Relaxed point defects in Sr3As2O8 (R-3m)

Each is one defect in a periodic cell, named by the atoms that it adds and removes. Nearby atoms may have rearranged, and its site needn't be the most stable one. Unless it was free, the lattice is the bulk crystal's, which may come from another functional.

One O vacancy (As12O47Sr18), relaxed in r2SCAN:
77
Lattice="-2.7942 -8.066 6.6879 -11.1766 -6.4528 13.3758 -8.3825 -1.6132 -6.6879" pbc="T T T"
O -9.741 -2.548 -4.616
O -5.443 -1.629 -2.051
O -9.856 -4.176 -1.985
O -7.074 -3.843 -1.958
As -5.58 -3.209 -1.456
O -11.147 -6.562 -0.191
O -2.809 -1.507 -0.194
Sr -8.374 -4.998 0.031
O -5.561 -3.121 0.215
As -11.194 -6.481 1.486
As -2.792 -1.623 1.482
O -15.319 -5.755 1.991
O -12.506 -5.555 2.011
O -2.89 -3.229 1.988
O -11.353 -8.06 2.086
O -9.732 -5.834 2.053
O -6.911 -5.549 2.063
Sr -14.001 -8.067 2.627
Sr -8.39 -8.069 2.632
Sr -5.684 -3.167 2.585
Sr -11.191 -9.698 4.071
Sr -2.848 -4.885 4.068
Sr -8.379 -4.777 4.059
O -15.482 -7.421 4.623
O -4.298 -7.301 4.64
O -7.067 -7.097 4.643
O -11.022 -4.899 4.585
O -12.667 -7.127 4.692
O -5.502 -4.815 4.708
O -13.723 -9.714 4.781
O -9.942 -7.49 4.786
As -13.974 -11.328 5.237
As -11.208 -6.454 5.232
As -5.625 -6.424 5.224
O -16.755 -9.736 6.489
O -8.464 -4.808 6.467
Sr -16.73 -12.796 6.699
Sr -8.236 -8.084 6.724
Sr -14.107 -7.99 6.723
Sr -2.897 -8.03 6.696
O -14.078 -11.441 6.906
O -5.64 -6.504 6.902
O -11.273 -6.294 6.898
As -11.193 -9.683 7.86
As -8.386 -4.835 8.143
As -16.805 -9.674 8.167
O -11.263 -11.262 8.64
O -12.54 -8.845 8.628
O -15.366 -8.983 8.733
O -9.81 -8.932 8.652
O -18.114 -8.739 8.694
O -8.483 -6.433 8.694
O -16.96 -11.249 8.767
O -6.894 -8.795 8.78
Sr -19.597 -11.325 9.315
Sr -13.878 -11.22 9.268
Sr -11.183 -6.567 9.258
Sr -8.463 -8.089 10.749
Sr -16.739 -12.893 10.75
Sr -13.945 -8.066 10.755
O -19.419 -12.968 11.326
O -7.028 -10.34 11.287
O -15.468 -10.613 11.37
O -9.856 -10.512 11.366
O -12.626 -10.396 11.372
O -11.148 -8.067 11.37
As -19.566 -14.557 11.893
As -11.207 -9.663 11.932
O -16.833 -12.871 13.178
Sr -13.938 -11.405 13.384
O -19.481 -14.536 13.574
O -11.203 -9.66 13.606
As -16.771 -12.893 14.857
O -16.89 -14.486 15.421
O -15.335 -12.197 15.402
O -12.49 -12.016 15.44
O -12.635 -13.637 18.06
